Relaxed crystal structures

Cs2KGaSb2 (Ibam), relaxed in r2SCAN+rVV10:
{"group": "Ibam", "cell": {"a": 8.012, "b": 16.33, "c": 7.366}, "sites": [["Ga", "4a", 0, 0, 0.25], ["K", "4b", 0.5, 0, 0.25], ["Sb", "8j", 0.1838, 0.0883, 0], ["Cs", "8j", 0.2528, 0.3305, 0]]}

CsGaAl2Sb2Se2 (I-4m2), relaxed in r2SCAN+rVV10:
{"group": "I-4m2", "cell": {"a": 4.176, "c": 26.93}, "sites": [["Ga", "2a", 0, 0, 0], ["Cs", "2c", 0, 0.5, 0.25], ["Al", "4e", 0, 0, 0.3835], ["Sb", "4f", 0, 0.5, 0.058], ["Se", "4f", 0, 0.5, 0.8333]]}

Ga2Sb4O8S (P-421c), relaxed in r2SCAN+rVV10:
{"group": "P-42_1c", "cell": {"a": 8.495, "c": 6.02}, "sites": [["S", "2a", 0, 0, 0], ["Ga", "4d", 0, 0.5, -0.0546], ["Sb", "8e", 0.1649, 0.1627, 0.7086], ["O", "8e", 0.3941, 0.1185, 0.8003], ["O", "8e", 0.1597, 0.3309, -0.0617]]}

Ga2Sb4O9 (P-421c), relaxed in r2SCAN+rVV10:
{"group": "P-42_1c", "cell": {"a": 8.187, "c": 5.934}, "sites": [["O", "2a", 0, 0, 0], ["Ga", "4d", 0, 0.5, -0.0274], ["Sb", "8e", 0.1464, 0.1517, 0.7394], ["O", "8e", 0.3938, 0.1242, 0.7773], ["O", "8e", 0.1572, 0.3184, -0.0192]]}

Ga2Sb4O9 (P21), relaxed in r2SCAN+rVV10:
{"group": "P2_1", "cell": {"a": 8.145, "b": 8.39, "c": 5.955, "beta": 90.59}, "sites": [["Ga", "2a", 0.7576, 0.5128, 0.7205], ["Ga", "2a", 0.2443, 0, 0.7802], ["Sb", "2a", 0.8914, 0.1613, 0.4992], ["Sb", "2a", 0.5939, 0.8359, 0.4725], ["Sb", "2a", 0.9036, 0.8475, 0.0193], ["Sb", "2a", 0.6149, 0.1553, 0.0029], ["O", "2a", 0.7698, 0.0681, 0.7698], ["O", "2a", 0.1418, 0.1256, 0.5393], ["O", "2a", 0.3497, 0.8778, 0.521], ["O", "2a", 0.8811, 0.6065, 0.9775], ["O", "2a", 0.6381, 0.3948, 0.9669], ["O", "2a", 0.9296, 0.3452, 0.714], ["O", "2a", 0.6043, 0.6912, 0.7275], ["O", "2a", 0.0651, 0.8457, 0.7774], ["O", "2a", 0.4344, 0.1585, 0.7663]]}

MgGa3Sb8O16N (P2), relaxed in r2SCAN+rVV10:
{"group": "P2", "cell": {"a": 8.246, "b": 5.926, "c": 8.25, "beta": 90.16}, "sites": [["Mg", "1a", 0, 0, 0], ["Ga", "1a", 0, 0.4916, 0], ["Ga", "1d", 0.5, 0.0363, 0.5], ["Ga", "1d", 0.5, 0.5447, 0.5], ["Sb", "2e", 0.1372, 0.7692, 0.3529], ["Sb", "2e", 0.1467, 0.2751, 0.6427], ["Sb", "2e", 0.3318, 0.7817, 0.8403], ["Sb", "2e", 0.3396, 0.2508, 0.1618], ["O", "2e", 0.0942, 0.7448, 0.8607], ["O", "2e", 0.1159, 0.2495, 0.8822], ["O", "2e", 0.1735, 0.0071, 0.1816], ["O", "2e", 0.1944, 0.5086, 0.1403], ["O", "2e", 0.3235, 0.0338, 0.6723], ["O", "2e", 0.3587, 0.5287, 0.6904], ["O", "2e", 0.3704, 0.284, 0.4033], ["O", "2e", 0.3848, 0.7955, 0.3895], ["N", "1b", 0, 0.0155, 0.5]]}

GaSb3S6 (P21/m), relaxed in r2SCAN+rVV10:
{"group": "P2_1/m", "cell": {"a": 23.476, "b": 3.77, "c": 5.792, "beta": 85.59}, "sites": [["Ga", "2e", 0.051, 0.25, 0.0418], ["Sb", "2e", 0.1894, 0.75, 0.1019], ["Sb", "2e", 0.3097, 0.25, 0.3813], ["Sb", "2e", 0.3931, 0.75, 0.8025], ["S", "2e", 0.0449, 0.75, 0.8028], ["S", "2e", 0.1161, 0.25, 0.2961], ["S", "2e", 0.2262, 0.75, 0.4842], ["S", "2e", 0.2724, 0.25, -0.0053], ["S", "2e", 0.3862, 0.75, 0.2323], ["S", "2e", 0.4617, 0.25, 0.7583]]}

GaSb2S4Cl (P21/m), relaxed in r2SCAN+rVV10:
{"group": "P2_1/m", "cell": {"a": 19.375, "b": 3.826, "c": 5.511, "beta": 92.22}, "sites": [["Ga", "2e", 0.063, 0.25, 0.0484], ["Sb", "2e", 0.2319, 0.75, 0.0932], ["Sb", "2e", 0.3813, 0.25, 0.423], ["S", "2e", 0.0483, 0.75, 0.7984], ["S", "2e", 0.1516, 0.25, 0.3106], ["S", "2e", 0.2872, 0.75, 0.5049], ["S", "2e", 0.3266, 0.25, 0.0101], ["Cl", "2e", 0.4633, 0.75, 0.2315]]}

GaSb2SeS3Cl (P21/m), relaxed in r2SCAN+rVV10:
{"group": "P2_1/m", "cell": {"a": 19.371, "b": 3.877, "c": 5.53, "beta": 91.99}, "sites": [["Ga", "2e", 0.0651, 0.25, 0.0476], ["Sb", "2e", 0.2342, 0.75, 0.0921], ["Sb", "2e", 0.3824, 0.25, 0.4187], ["Se", "2e", 0.0505, 0.75, 0.7715], ["S", "2e", 0.1544, 0.25, 0.3065], ["S", "2e", 0.2891, 0.75, 0.5019], ["S", "2e", 0.3282, 0.25, 0.0077], ["Cl", "2e", 0.4643, 0.75, 0.2319]]}
